Relaxed structures from a DFT study of B on N's site at the top of the slip by 1/2[1-10] on (110) in TiN (Fm-3m)

They can include metastable forms and reference structures, such as a clean host or a free molecule. Learned potentials proposed many of the starting structures, and made any amorphous part.

A guest at one site (BN59Ti60), relaxed in r2SCAN with the slip held:
120
Lattice="5.9855 -4.2324 0 5.9855 4.2324 0 0 -2.1162 22.8036" pbc="T T T"
Ti 4.489 -2.116 0.795
Ti 7.482 -2.117 0.797
N 1.496 0 0.795
N 4.49 0 0.796
N 7.482 0 0.795
N 10.474 0 0.796
Ti 4.489 2.116 0.795
Ti 7.482 2.116 0.795
Ti 5.987 -4.233 2.297
N 2.993 -2.116 2.291
N 5.985 -2.116 2.291
N 8.979 -2.116 2.291
Ti 2.992 -0.001 2.297
Ti 5.986 0.001 2.297
Ti 8.978 0.001 2.297
N 5.985 2.116 2.291
Ti 4.489 -2.116 3.776
Ti 7.482 -2.116 3.772
N 1.496 0 3.783
N 4.489 0 3.782
N 7.482 0 3.783
N 10.475 0 3.782
Ti 4.489 2.116 3.776
Ti 7.482 2.116 3.773
Ti 5.986 -4.233 5.27
N 2.992 -2.116 5.277
N 5.983 -2.116 5.276
N 8.981 -2.116 5.276
Ti 2.992 0 5.27
Ti 5.986 0 5.269
Ti 8.978 0 5.269
N 5.986 2.116 5.277
Ti 4.487 -2.116 6.785
Ti 7.482 -2.116 6.764
N 1.496 -0.001 6.767
N 4.489 0 6.767
N 7.482 0.001 6.768
N 10.474 0 6.767
Ti 4.491 2.116 6.785
Ti 7.482 2.116 6.779
Ti 5.983 -4.239 8.281
N 3 -2.116 8.302
N 5.958 -2.116 8.272
N 9.006 -2.116 8.272
Ti 2.996 -0.007 8.281
Ti 5.982 0.008 8.281
Ti 8.982 0.008 8.281
N 5.978 2.116 8.302
Ti 7.482 -2.116 9.591
Ti 4.502 -2.116 9.719
N 1.496 -0.017 9.682
N 4.489 -0.001 9.72
N 7.482 0.016 9.682
N 10.474 -0.001 9.72
Ti 4.477 2.116 9.719
Ti 7.482 2.117 9.686
B 7.482 -2.116 11.626
Ti 7.482 -4.257 11.697
Ti 4.489 -4.233 11.72
N 1.496 -2.116 11.69
N 4.433 -2.116 11.714
Ti 4.489 0 11.72
Ti 7.482 0.024 11.697
N 4.545 2.117 11.714
N 5.983 -4.237 13.116
Ti 2.989 -2.117 13.135
Ti 5.988 -2.116 13.117
Ti 8.976 -2.116 13.117
N 2.995 -0.005 13.116
N 5.983 0.005 13.116
N 8.981 0.005 13.116
Ti 5.989 2.115 13.135
Ti 4.489 -4.232 14.628
Ti 7.482 -4.225 14.622
N 1.496 -2.116 14.644
N 4.489 -2.116 14.647
N 10.475 -2.116 14.647
Ti 4.489 0 14.628
Ti 7.482 -0.008 14.623
N 7.482 -2.116 14.653
N 5.986 -4.233 16.13
Ti 2.98 -2.115 16.146
Ti 5.98 -2.117 16.143
Ti 8.984 -2.117 16.143
N 2.993 -0.001 16.13
N 5.985 0 16.129
N 8.978 0 16.129
Ti 5.999 2.117 16.146
Ti 4.489 -4.232 17.634
Ti 7.482 -4.23 17.632
N 1.496 -2.116 17.633
N 4.489 -2.116 17.626
N 7.482 -2.116 17.626
N 10.474 -2.116 17.626
Ti 4.49 0 17.634
Ti 7.482 -0.003 17.632
N 5.986 -4.232 19.119
Ti 2.994 -2.116 19.109
Ti 5.986 -2.116 19.115
Ti 8.978 -2.116 19.115
N 2.992 0 19.119
N 5.986 -0.001 19.119
N 8.977 -0.001 19.119
Ti 5.984 2.116 19.109
Ti 4.489 -4.232 20.614
Ti 7.482 -4.233 20.615
N 1.496 -2.116 20.614
N 4.488 -2.116 20.614
N 7.482 -2.116 20.615
N 10.476 -2.116 20.614
Ti 4.49 0 20.614
Ti 7.482 0 20.615
N 5.986 -4.232 22.106
Ti 2.993 -2.116 22.107
Ti 5.986 -2.116 22.105
Ti 8.978 -2.116 22.105
N 2.992 0 22.106
N 5.986 0 22.106
N 8.978 0 22.106
Ti 5.986 2.116 22.107

A guest at one site (BN59Ti60), relaxed in r2SCAN with the slip held:
120
Lattice="5.9855 -4.2324 0 5.9855 4.2324 0 0 -2.1162 22.8036" pbc="T T T"
Ti 4.49 -2.116 0.797
Ti 7.481 -2.116 0.797
N 1.496 0 0.798
N 4.489 0 0.798
N 7.482 0 0.798
N 10.475 0 0.798
Ti 4.489 2.116 0.799
Ti 7.482 2.116 0.799
Ti 5.985 -4.232 2.301
N 2.993 -2.116 2.293
N 5.985 -2.116 2.293
N 8.978 -2.116 2.293
Ti 2.992 0 2.3
Ti 5.985 0 2.302
Ti 8.979 0 2.3
N 5.985 2.116 2.292
Ti 4.488 -2.116 3.777
Ti 7.483 -2.116 3.777
N 1.497 0 3.785
N 4.489 0 3.784
N 7.482 0 3.784
N 10.474 0 3.785
Ti 4.491 2.117 3.776
Ti 7.48 2.117 3.776
Ti 5.985 -4.233 5.269
N 2.993 -2.116 5.281
N 5.985 -2.116 5.281
N 8.978 -2.116 5.281
Ti 2.994 0 5.27
Ti 5.985 0 5.272
Ti 8.977 0 5.27
N 5.985 2.116 5.282
Ti 4.489 -2.116 6.785
Ti 7.482 -2.116 6.785
N 1.497 0 6.767
N 4.489 0 6.769
N 7.482 0 6.769
N 10.474 0 6.767
Ti 4.489 2.116 6.785
Ti 7.482 2.116 6.785
Ti 5.985 -4.232 8.281
N 2.993 -2.116 8.289
N 5.985 -2.115 8.293
N 8.978 -2.116 8.289
Ti 2.993 0 8.278
Ti 5.985 0 8.278
Ti 8.978 0 8.278
N 5.985 2.115 8.293
Ti 4.486 -2.112 9.689
Ti 7.485 -2.112 9.689
N 1.491 -0.001 9.688
N 4.488 0 9.705
N 7.483 0 9.705
N 10.48 -0.001 9.688
Ti 4.486 2.113 9.689
Ti 7.485 2.113 9.689
N 1.516 -2.125 11.683
N 4.47 -2.106 11.683
N 7.501 -2.106 11.683
N 10.455 -2.125 11.683
Ti 1.573 0 11.686
Ti 4.499 0 11.695
Ti 7.472 0 11.695
Ti 10.398 0 11.686
B 5.985 -4.232 13.067
Ti 2.993 -2.116 13.125
Ti 5.985 -2.12 13.112
Ti 8.978 -2.116 13.125
N 3.015 0 13.123
N 5.985 0 13.107
N 8.956 0 13.123
Ti 5.985 2.12 13.112
Ti 4.49 -4.232 14.639
Ti 7.481 -4.232 14.639
N 1.498 -2.123 14.64
N 4.487 -2.109 14.64
N 7.484 -2.109 14.64
N 10.473 -2.123 14.64
Ti 4.487 0 14.618
Ti 7.483 0 14.618
N 5.985 -4.233 16.14
Ti 2.992 -2.116 16.133
Ti 5.985 -2.113 16.134
Ti 8.978 -2.116 16.133
N 3.006 0 16.141
N 5.985 0 16.131
N 8.965 0 16.141
Ti 5.985 2.113 16.135
Ti 4.489 -4.232 17.632
Ti 7.482 -4.232 17.632
N 1.496 -2.116 17.625
N 4.49 -2.116 17.625
N 7.481 -2.116 17.625
N 10.475 -2.116 17.625
Ti 4.495 0 17.643
Ti 7.476 0 17.643
N 5.985 -4.232 19.121
Ti 2.993 -2.116 19.112
Ti 5.985 -2.117 19.116
Ti 8.978 -2.116 19.112
N 2.991 0 19.121
N 5.985 0 19.124
N 8.98 0 19.121
Ti 5.985 2.117 19.115
Ti 4.488 -4.232 20.618
Ti 7.483 -4.232 20.618
N 1.496 -2.116 20.616
N 4.489 -2.116 20.616
N 7.482 -2.116 20.616
N 10.475 -2.116 20.616
Ti 4.491 0 20.614
Ti 7.48 0 20.614
N 5.985 -4.232 22.107
Ti 2.993 -2.116 22.107
Ti 5.985 -2.116 22.109
Ti 8.978 -2.116 22.107
N 2.993 0 22.108
N 5.985 0 22.109
N 8.978 0 22.108
Ti 5.985 2.116 22.11

A guest at one site (BN59Ti60), relaxed in r2SCAN with the slip held:
120
Lattice="5.9855 -4.2324 0 5.9855 4.2324 0 0 -2.1162 22.8036" pbc="T T T"
Ti 4.489 -2.116 0.799
Ti 7.482 -2.116 0.802
N 1.496 0 0.799
N 4.489 0 0.8
N 7.482 0 0.8
N 10.474 0 0.8
Ti 4.489 2.116 0.799
Ti 7.482 2.116 0.803
Ti 5.986 -4.232 2.302
N 2.992 -2.116 2.295
N 5.986 -2.116 2.295
N 8.978 -2.116 2.295
Ti 2.992 0 2.302
Ti 5.985 0 2.301
Ti 8.979 0 2.301
N 5.986 2.116 2.295
Ti 4.489 -2.116 3.777
Ti 7.482 -2.116 3.782
N 1.496 0 3.787
N 4.489 0 3.787
N 7.482 0 3.786
N 10.474 0 3.787
Ti 4.489 2.116 3.777
Ti 7.482 2.116 3.78
Ti 5.986 -4.233 5.274
N 2.993 -2.116 5.283
N 5.985 -2.116 5.283
N 8.979 -2.116 5.283
Ti 2.992 -0.001 5.274
Ti 5.986 0 5.274
Ti 8.977 0 5.274
N 5.985 2.116 5.283
Ti 4.489 -2.116 6.785
Ti 7.482 -2.116 6.784
N 1.496 0 6.771
N 4.489 0 6.771
N 7.482 0 6.771
N 10.475 0 6.771
Ti 4.489 2.116 6.785
Ti 7.482 2.117 6.788
Ti 5.986 -4.233 8.282
N 2.992 -2.116 8.293
N 5.986 -2.116 8.291
N 8.978 -2.116 8.291
Ti 2.992 0 8.282
Ti 5.986 0.001 8.281
Ti 8.977 0.001 8.281
N 5.987 2.116 8.293
Ti 4.488 -2.116 9.685
Ti 7.482 -2.116 9.684
N 1.496 -0.002 9.707
N 4.49 0 9.703
N 7.482 0.001 9.707
N 10.474 0 9.703
Ti 4.49 2.117 9.685
Ti 7.482 2.116 9.693
Ti 4.489 -4.233 11.694
Ti 7.482 -4.237 11.702
N 1.496 -2.116 11.691
N 4.459 -2.116 11.673
N 7.482 -2.116 11.663
N 10.505 -2.116 11.673
Ti 4.489 0 11.694
Ti 7.482 0.005 11.702
N 5.98 -4.239 13.095
Ti 2.999 -2.117 13.114
Ti 5.991 -2.116 13.098
Ti 8.973 -2.116 13.098
N 2.998 -0.006 13.095
N 5.98 0.007 13.095
N 8.984 0.007 13.095
Ti 5.98 2.116 13.114
Ti 4.489 -4.232 14.611
Ti 7.482 -4.235 14.619
N 1.496 -2.116 14.631
N 4.474 -2.116 14.631
B 7.482 -2.116 14.627
N 10.49 -2.116 14.631
Ti 4.489 0 14.611
Ti 7.482 0.003 14.618
N 5.976 -4.242 16.132
Ti 2.987 -2.116 16.137
Ti 5.979 -2.116 16.133
Ti 8.985 -2.116 16.133
N 3.002 -0.009 16.132
N 5.976 0.009 16.132
N 8.987 0.009 16.132
Ti 5.991 2.116 16.137
Ti 4.489 -4.232 17.639
Ti 7.482 -4.237 17.633
N 1.496 -2.116 17.625
N 4.479 -2.116 17.634
N 7.482 -2.116 17.636
N 10.484 -2.116 17.634
Ti 4.489 0 17.639
Ti 7.482 0.004 17.634
N 5.986 -4.232 19.12
Ti 2.983 -2.116 19.118
Ti 5.984 -2.116 19.119
Ti 8.98 -2.116 19.119
N 2.993 0 19.12
N 5.986 -0.001 19.12
N 8.978 -0.001 19.12
Ti 5.995 2.116 19.118
Ti 4.489 -4.232 20.616
Ti 7.482 -4.23 20.614
N 1.496 -2.116 20.623
N 4.488 -2.116 20.617
N 7.482 -2.116 20.618
N 10.476 -2.116 20.617
Ti 4.489 0 20.616
Ti 7.482 -0.002 20.614
N 5.986 -4.232 22.11
Ti 2.995 -2.116 22.111
Ti 5.985 -2.116 22.112
Ti 8.978 -2.116 22.112
N 2.992 0 22.11
N 5.986 0 22.11
N 8.978 0 22.11
Ti 5.983 2.116 22.111

A guest at one site (BN59Ti60), relaxed in r2SCAN with the slip held:
120
Lattice="5.9855 -4.2324 0 5.9855 4.2324 0 0 -2.1162 22.8036" pbc="T T T"
Ti 4.489 -2.116 0.811
Ti 7.482 -2.121 0.803
N 1.496 0 0.803
N 4.478 0 0.814
N 7.482 0 0.817
N 10.486 0 0.814
Ti 4.489 2.116 0.811
Ti 7.482 2.121 0.803
Ti 5.994 -4.232 2.315
N 2.992 -2.116 2.301
N 5.986 -2.116 2.301
N 8.977 -2.116 2.301
Ti 2.984 0 2.315
Ti 5.983 0 2.312
Ti 8.98 0 2.312
N 5.986 2.116 2.301
Ti 4.489 -2.116 3.787
Ti 7.482 -2.114 3.785
N 1.496 0 3.801
N 4.488 0 3.795
N 7.482 0 3.795
N 10.475 0 3.795
Ti 4.489 2.116 3.787
Ti 7.482 2.114 3.784
Ti 5.984 -4.232 5.282
N 2.992 -2.116 5.292
N 5.986 -2.116 5.291
N 8.978 -2.116 5.291
Ti 2.995 0 5.282
Ti 5.986 0 5.284
Ti 8.978 0 5.284
N 5.986 2.116 5.292
Ti 4.489 -2.116 6.795
Ti 7.482 -2.117 6.796
N 1.496 0 6.78
N 4.489 0 6.78
N 7.482 0 6.78
N 10.475 0 6.78
Ti 4.489 2.116 6.795
Ti 7.482 2.117 6.796
Ti 5.985 -4.232 8.29
N 2.993 -2.116 8.301
N 5.986 -2.116 8.301
N 8.978 -2.116 8.301
Ti 2.993 0 8.29
Ti 5.985 0 8.288
Ti 8.978 0 8.288
N 5.986 2.116 8.301
Ti 4.489 -2.116 9.696
Ti 7.482 -2.115 9.697
N 1.496 -0.001 9.713
N 4.49 0 9.713
N 7.482 0 9.713
N 10.473 0 9.713
Ti 4.489 2.117 9.696
Ti 7.482 2.116 9.697
Ti 4.489 -4.233 11.705
Ti 7.482 -4.233 11.705
N 1.496 -2.116 11.688
N 4.488 -2.116 11.689
N 7.482 -2.116 11.69
N 10.476 -2.116 11.689
Ti 4.489 0 11.705
Ti 7.482 0 11.705
N 5.986 -4.232 13.101
Ti 2.993 -2.117 13.114
Ti 5.984 -2.116 13.109
Ti 8.979 -2.116 13.109
N 2.993 0.001 13.101
N 5.985 0 13.101
N 8.978 0 13.101
Ti 5.986 2.116 13.114
Ti 4.489 -4.232 14.607
Ti 7.482 -4.228 14.61
N 1.496 -2.116 14.616
N 4.49 -2.116 14.623
N 7.482 -2.116 14.622
N 10.474 -2.116 14.623
Ti 4.489 0 14.607
Ti 7.482 -0.004 14.61
N 5.986 -4.232 16.112
Ti 2.981 -2.116 16.114
Ti 5.982 -2.116 16.118
Ti 8.982 -2.116 16.118
N 2.992 0 16.112
N 5.986 0 16.112
N 8.977 0 16.112
Ti 5.997 2.116 16.114
Ti 4.489 -4.232 17.613
Ti 7.482 -4.238 17.62
N 1.496 -2.116 17.612
N 4.478 -2.116 17.601
N 7.482 -2.116 17.598
N 10.486 -2.116 17.601
Ti 4.489 0 17.613
Ti 7.482 0.006 17.62
N 5.978 -4.241 19.101
Ti 2.99 -2.116 19.097
Ti 5.982 -2.116 19.099
Ti 8.982 -2.116 19.099
N 3 -0.008 19.101
N 5.978 0.008 19.101
N 8.986 0.008 19.101
Ti 5.988 2.117 19.097
Ti 4.489 -4.232 20.609
Ti 7.482 -4.233 20.609
N 1.496 -2.116 20.611
N 4.473 -2.116 20.609
B 7.482 -2.116 20.609
N 10.49 -2.116 20.609
Ti 4.489 0 20.609
Ti 7.482 0 20.608
N 5.978 -4.241 22.115
Ti 2.991 -2.116 22.111
Ti 5.982 -2.116 22.112
Ti 8.982 -2.116 22.112
N 3 -0.008 22.115
N 5.978 0.008 22.115
N 8.986 0.008 22.115
Ti 5.987 2.116 22.111

A guest at one site (BN59Ti60), relaxed in r2SCAN with the slip held:
120
Lattice="5.9855 -4.2324 0 5.9855 4.2324 0 0 -2.1162 22.8036" pbc="T T T"
Ti 4.483 -2.116 0.804
Ti 7.488 -2.116 0.804
N 1.504 -0.009 0.806
N 4.481 0.009 0.806
N 7.49 0.009 0.806
N 10.467 -0.009 0.806
Ti 4.492 2.116 0.804
Ti 7.479 2.116 0.804
Ti 5.985 -4.236 2.308
N 2.983 -2.116 2.312
N 5.985 -2.116 2.315
N 8.988 -2.116 2.312
Ti 2.993 0 2.314
Ti 5.985 0.004 2.308
Ti 8.978 0 2.314
N 5.985 2.116 2.301
Ti 4.486 -2.116 3.793
Ti 7.485 -2.116 3.793
N 1.496 0 3.796
N 4.489 0 3.796
N 7.482 0 3.796
N 10.475 0 3.796
Ti 4.499 2.116 3.794
Ti 7.472 2.116 3.794
Ti 5.985 -4.231 5.282
N 2.992 -2.116 5.293
N 5.985 -2.116 5.294
N 8.979 -2.116 5.293
Ti 2.993 0 5.284
Ti 5.985 -0.002 5.282
Ti 8.978 0 5.284
N 5.985 2.116 5.3
Ti 4.489 -2.116 6.798
Ti 7.482 -2.116 6.798
N 1.496 0 6.782
N 4.49 0 6.782
N 7.481 0 6.782
N 10.475 0 6.782
Ti 4.488 2.116 6.796
Ti 7.483 2.116 6.796
Ti 5.985 -4.232 8.293
N 2.993 -2.116 8.303
N 5.985 -2.116 8.305
N 8.978 -2.116 8.303
Ti 2.993 0 8.291
Ti 5.985 0 8.293
Ti 8.978 0 8.291
N 5.985 2.116 8.303
Ti 4.487 -2.116 9.698
Ti 7.484 -2.116 9.698
N 1.495 -0.001 9.715
N 4.489 0 9.715
N 7.482 0 9.715
N 10.476 -0.001 9.715
Ti 4.489 2.117 9.699
Ti 7.482 2.117 9.699
Ti 4.487 -4.232 11.708
Ti 7.484 -4.232 11.708
N 1.496 -2.116 11.691
N 4.49 -2.116 11.691
N 7.481 -2.116 11.691
N 10.475 -2.116 11.691
Ti 4.489 -0.001 11.707
Ti 7.482 -0.001 11.707
N 5.985 -4.232 13.101
Ti 2.992 -2.116 13.114
Ti 5.985 -2.117 13.113
Ti 8.979 -2.116 13.114
N 2.993 0 13.103
N 5.985 0 13.103
N 8.978 0 13.103
Ti 5.985 2.116 13.113
Ti 4.489 -4.233 14.608
Ti 7.482 -4.233 14.608
N 1.496 -2.116 14.624
N 4.49 -2.116 14.624
N 7.481 -2.116 14.624
N 10.475 -2.116 14.624
Ti 4.488 0 14.609
Ti 7.483 0 14.609
N 5.985 -4.233 16.112
Ti 2.992 -2.116 16.122
Ti 5.985 -2.118 16.124
Ti 8.979 -2.116 16.122
N 2.993 0 16.113
N 5.985 0 16.106
N 8.978 0 16.113
Ti 5.985 2.118 16.123
Ti 4.486 -4.232 17.613
Ti 7.485 -4.232 17.613
N 1.496 -2.116 17.61
N 4.49 -2.116 17.61
N 7.481 -2.116 17.61
N 10.475 -2.116 17.61
Ti 4.499 0 17.612
Ti 7.472 0 17.612
N 5.985 -4.232 19.091
Ti 2.993 -2.116 19.092
Ti 5.985 -2.112 19.098
Ti 8.978 -2.116 19.092
N 3.003 0 19.094
N 5.985 0 19.105
N 8.968 0 19.094
Ti 5.985 2.112 19.098
Ti 4.483 -4.232 20.602
Ti 7.488 -4.232 20.602
N 1.504 -2.125 20.599
N 4.481 -2.107 20.599
N 7.49 -2.107 20.599
N 10.467 -2.125 20.599
Ti 4.492 0 20.602
Ti 7.479 0 20.602
B 5.985 -4.232 22.105
Ti 2.993 -2.116 22.105
Ti 5.985 -2.116 22.104
Ti 8.978 -2.116 22.105
N 3.008 0 22.105
N 5.985 0 22.105
N 8.963 0 22.105
Ti 5.985 2.116 22.105
